Relaxed crystal structures

BaCuH3 (Pm-3m), relaxed in r2SCAN+rVV10:
{"group": "Pm-3m", "cell": {"a": 3.89}, "sites": [["Ba", "1a", 0, 0, 0], ["Cu", "1b", 0.5, 0.5, 0.5], ["H", "3c", 0, 0.5, 0.5]]}

Ba2CuN2 (I4/mmm), relaxed in r2SCAN+rVV10:
{"group": "I4/mmm", "cell": {"a": 4.051, "c": 12.898}, "sites": [["Ba", "4e", 0, 0, 0.3504], ["Cu", "2a", 0, 0, 0], ["N", "4e", 0, 0, 0.1384]]}

BaCuBi3 (Pm-3m), relaxed in r2SCAN+rVV10:
{"group": "Pm-3m", "cell": {"a": 5.374}, "sites": [["Ba", "1a", 0, 0, 0], ["Cu", "1b", 0.5, 0.5, 0.5], ["Bi", "3c", 0, 0.5, 0.5]]}

BaCuO3 (Pm-3m), relaxed in r2SCAN+rVV10:
{"group": "Pm-3m", "cell": {"a": 3.936}, "sites": [["Ba", "1a", 0, 0, 0], ["Cu", "1b", 0.5, 0.5, 0.5], ["O", "3c", 0, 0.5, 0.5]]}

BaCu2Ge2 (I4/mmm), relaxed in PBEsol:
{"group": "I4/mmm", "cell": {"a": 4.337, "c": 10.316}, "sites": [["Ba", "2a", 0, 0, 0], ["Cu", "4d", 0, 0.5, 0.25], ["Ge", "4e", 0, 0, 0.3672]]}

BaCuH (R-3m), relaxed in r2SCAN+rVV10:
{"group": "R-3m", "cell": {"a": 4.38, "c": 23.983}, "sites": [["Ba", "6c", 0, 0, 0.0917], ["Cu", "6c", 0, 0, 0.3339], ["H", "6c", 0, 0, 0.2055]]}
